Relaxed structures from a DFT study of Ge on Si's site next to a vacancy of O in SiO2 (P3221)

They can include metastable forms, forms that only their symmetry keeps from distorting, and reference structures, such as a clean host or a free molecule. Many lattices were held, and may come from another functional. Learned potentials proposed many of the starting structures, and made any amorphous part.

A supercell with the defect (1 Ge, 95 O and 47 Si atoms, charge +1, net moment 1 μB), relaxed in HSE06:
143
Lattice="-12.2981 4.2602 0 -2.4596 -12.7805 0 7.3788 4.2602 10.8321" pbc="T T T"
Si -10.955 -2.008 0.005
Si -1.11 -1.995 0.026
Si -8.5 2.237 0.014
O -2.167 -6.179 0.403
O -4.608 -10.285 0.605
O -11.975 -5.994 0.645
O -7.06 -6.032 0.636
O -4.479 -1.929 0.598
O -9.492 -1.804 0.642
O -11.98 2.738 0.56
O -7.087 2.483 0.73
O -9.521 -6.79 1.13
O -4.606 -6.776 1.146
O -9.573 1.763 1.136
O -2.142 -10.995 1.153
O -6.99 -2.474 1.186
O -12.004 -2.389 1.176
O -4.603 1.801 1.181
O -1.941 -2.637 1.465
Si -1.221 -6.475 1.67
Si -10.998 2.153 1.722
Si -3.595 -10.718 1.781
Si -10.961 -6.513 1.788
Si -6.057 -6.519 1.8
Si -8.471 -2.263 1.807
Si -3.611 -2.248 1.896
Si -6.044 2.014 1.868
O 0.5 -3.429 2.235
O -11.497 -7.884 2.442
O -6.578 -7.873 2.488
O -1.665 -7.757 2.509
O -8.958 -3.644 2.468
O -6.499 0.619 2.538
O -1.64 0.7 2.483
O -1.398 -5.15 2.616
O -4.031 -3.613 2.594
Si -1.021 -3.617 2.681
O -3.535 -9.56 2.896
O -10.862 -5.397 2.938
O -5.957 -5.368 2.928
O -8.432 -1.111 2.936
O 1.373 -1.083 2.944
O -3.511 -1.027 2.909
O -5.983 3.147 3.012
Si -7.53 -8.47 3.647
Si -2.618 -8.451 3.611
Si -9.973 -4.225 3.587
Si -7.5 -0.005 3.644
Si -2.608 0.12 3.627
Si -9.976 4.305 3.608
Si -5.071 -4.267 3.673
O -10.992 -3.083 4.096
O -1.368 -2.986 4.088
O -8.45 1.153 4.237
O 1.366 1.171 4.234
O -3.586 -7.357 4.282
O -8.477 -7.317 4.254
O -6.012 -3.105 4.251
O -3.562 1.239 4.257
O -1.701 -9.115 4.754
O -9.101 -4.825 4.812
O -1.718 -0.53 4.806
O -9.071 3.649 4.766
O -4.157 3.715 4.84
O -4.179 -4.882 4.856
O -6.657 -0.66 4.855
Si -8.563 -6.212 5.428
Ge 1.31 -6.146 5.375
Si -1.24 -1.965 5.357
Si -8.551 2.264 5.403
Si 1.276 2.286 5.397
Si -3.646 -6.273 5.473
Si -6.086 -2.036 5.464
Si -3.644 2.323 5.461
O 0.267 -1.896 5.897
O -9.373 -1.914 6.036
O 2.733 2.518 6.036
O -7.102 -5.972 6.069
O -2.179 -6.037 6.089
O -4.614 -1.761 6.058
O -7.121 2.518 6.092
O -2.196 2.546 6.126
O -2.174 -2.506 6.543
O 2.713 -2.533 6.52
O 0.268 1.768 6.546
O -4.656 -6.779 6.623
O -4.659 1.776 6.588
O -7.101 6.049 6.589
O 0.296 -6.787 6.655
O -6.991 -2.64 6.657
Si 1.245 -2.297 7.128
Si -6.117 -6.491 7.235
Si -3.619 -2.269 7.224
Si -6.114 1.999 7.238
Si -1.164 2.001 7.243
Si 3.722 2.003 7.195
Si -1.177 -6.532 7.254
Si -8.468 -2.407 7.27
O 0.739 -3.672 7.798
O 3.206 0.609 7.815
O -1.685 -7.925 7.876
O -4.122 -3.657 7.861
O -6.638 0.612 7.863
O -1.693 0.613 7.862
O -4.234 4.932 7.879
O 3.293 -8.017 7.989
O 1.281 -1.126 8.241
O 3.882 -5.529 8.405
O -6.022 -5.389 8.408
O -1.13 -5.411 8.417
O -3.53 -1.163 8.391
O -6.028 3.106 8.416
O 3.753 3.105 8.377
O -1.036 3.065 8.45
Si 2.258 -0.051 8.939
Si -5.045 -4.269 9.032
Si -0.162 -4.267 9.004
Si -7.548 -0.066 9.009
Si -2.604 -0.014 9.037
Si -5.07 4.225 9.049
Si 2.222 -8.565 9.065
Si -0.09 4.21 9.068
O 3.693 -3.264 9.604
O -1.065 -3.1 9.638
O 1.333 -7.383 9.679
O -5.96 -3.124 9.694
O -3.552 1.104 9.707
O 1.369 1.079 9.666
O -1.021 5.329 9.748
O -6.005 5.312 9.832
O 3.185 -0.734 10.068
O -4.057 3.629 10.146
O -4.095 -4.921 10.164
O 0.791 -4.87 10.158
O -6.579 -0.609 10.182
O -1.652 -0.617 10.19
O 0.919 3.603 10.183
O 5.436 3.505 10.337
Si 3.696 -2.11 10.721
Si 1.299 -6.243 10.825
Si -6.045 -1.984 10.829
Si -1.136 -2.005 10.818
Si 1.379 2.2 10.817
